Relaxed crystal structures

Zr4Co2In4Sn (P2/m), relaxed in r2SCAN:
{"group": "P2/m", "cell": {"a": 7.446, "b": 3.258, "c": 9.246, "beta": 95.11}, "sites": [["Zr", "2m", 0.2948, 0, 0.559], ["Zr", "2m", 0.3144, 0, 0.149], ["Co", "2n", 0.4259, 0.5, 0.3667], ["In", "2n", 0.042, 0.5, 0.3315], ["In", "2n", 0.3415, 0.5, 0.8522], ["Sn", "1b", 0, 0.5, 0]]}

ZrCoRhIn (F-43m), relaxed in r2SCAN:
{"group": "F-43m", "cell": {"a": 6.399}, "sites": [["In", "4a", 0, 0, 0], ["Zr", "4b", 0.5, 0.5, 0.5], ["Co", "4c", 0.25, 0.25, 0.25], ["Rh", "4d", 0.75, 0.75, 0.75]]}

TiCoRhIn (F-43m), relaxed in r2SCAN:
{"group": "F-43m", "cell": {"a": 6.204}, "sites": [["In", "4a", 0, 0, 0], ["Ti", "4b", 0.5, 0.5, 0.5], ["Co", "4c", 0.25, 0.25, 0.25], ["Rh", "4d", 0.75, 0.75, 0.75]]}

Zr2Co3RhIn2 (Pn-3m), relaxed in r2SCAN:
{"group": "Pn-3m", "origin": 2, "cell": {"a": 6.358}, "sites": [["Rh", "2a", 0.25, 0.25, 0.25], ["In", "4b", 0, 0, 0], ["Zr", "4c", 0.5, 0.5, 0.5], ["Co", "6d", 0.25, 0.75, 0.75]]}

Hf2Co3IrIn2 (Pn-3m), relaxed in r2SCAN:
{"group": "Pn-3m", "origin": 2, "cell": {"a": 6.333}, "sites": [["Ir", "2a", 0.25, 0.25, 0.25], ["In", "4b", 0, 0, 0], ["Hf", "4c", 0.5, 0.5, 0.5], ["Co", "6d", 0.25, 0.75, 0.75]]}

Ti2Co3RhIn2 (Pn-3m), relaxed in r2SCAN:
{"group": "Pn-3m", "origin": 2, "cell": {"a": 6.151}, "sites": [["Rh", "2a", 0.25, 0.25, 0.25], ["In", "4b", 0, 0, 0], ["Ti", "4c", 0.5, 0.5, 0.5], ["Co", "6d", 0.25, 0.75, 0.75]]}

Ti5Co8Rh2In5 (I4/m), relaxed in r2SCAN:
{"group": "I4/m", "cell": {"a": 9.804, "c": 5.988}, "sites": [["Ti", "2a", 0, 0, 0], ["Ti", "8h", 0.3984, 0.2026, 0], ["In", "2b", 0, 0, 0.5], ["In", "8h", 0.1042, 0.2929, 0], ["Rh", "4d", 0, 0.5, 0.25], ["Co", "16i", 0.2011, 0.0972, 0.2518]]}

Ti5Co8Cu2In5 (I4/m), relaxed in r2SCAN:
{"group": "I4/m", "cell": {"a": 9.652, "c": 6.123}, "sites": [["Ti", "2a", 0, 0, 0], ["Ti", "8h", 0.3948, 0.2082, 0], ["In", "2b", 0, 0, 0.5], ["In", "8h", 0.0989, 0.3011, 0], ["Cu", "4d", 0, 0.5, 0.25], ["Co", "16i", 0.1993, 0.1001, 0.2504]]}

Hf5Co8Rh2In5 (I4/m), relaxed in r2SCAN:
{"group": "I4/m", "cell": {"a": 10.061, "c": 6.163}, "sites": [["Hf", "2a", 0, 0, 0], ["Hf", "8h", 0.3985, 0.2025, 0], ["In", "2b", 0, 0, 0.5], ["In", "8h", 0.1035, 0.294, 0], ["Rh", "4d", 0, 0.5, 0.25], ["Co", "16i", 0.2009, 0.0979, 0.2505]]}

Ti5Co8Ir2In5 (I4/m), relaxed in r2SCAN:
{"group": "I4/m", "cell": {"a": 9.825, "c": 5.99}, "sites": [["Ti", "2a", 0, 0, 0], ["Ti", "8h", 0.3992, 0.2009, 0], ["In", "2b", 0, 0, 0.5], ["In", "8h", 0.1062, 0.2901, 0], ["Ir", "4d", 0, 0.5, 0.25], ["Co", "16i", 0.2016, 0.096, 0.2523]]}

Ti5Co8Rh2In5 (I4/mmm), relaxed in r2SCAN:
{"group": "I4/mmm", "cell": {"a": 4.331, "c": 30.55}, "sites": [["Ti", "2a", 0, 0, 0], ["Ti", "4e", 0, 0, 0.1963], ["Ti", "4e", 0, 0, 0.4027], ["In", "2b", 0, 0, 0.5], ["In", "4e", 0, 0, 0.0979], ["In", "4e", 0, 0, 0.3045], ["Rh", "4d", 0, 0.5, 0.25], ["Co", "8g", 0, 0.5, 0.0487], ["Co", "8g", 0, 0.5, 0.1468]]}

Ti5Co8Rh2In5 (R-3m), relaxed in r2SCAN:
{"group": "R-3m", "cell": {"a": 4.315, "c": 53.991}, "sites": [["Ti", "3a", 0, 0, 0], ["Ti", "6c", 0, 0, 0.1021], ["Ti", "6c", 0, 0, 0.8017], ["In", "3b", 0, 0, 0.5], ["In", "6c", 0, 0, 0.6991], ["In", "6c", 0, 0, 0.403], ["Rh", "6c", 0, 0, 0.0507], ["Co", "6c", 0, 0, 0.3495], ["Co", "6c", 0, 0, 0.7554], ["Co", "6c", 0, 0, 0.4514], ["Co", "6c", 0, 0, 0.1478]]}
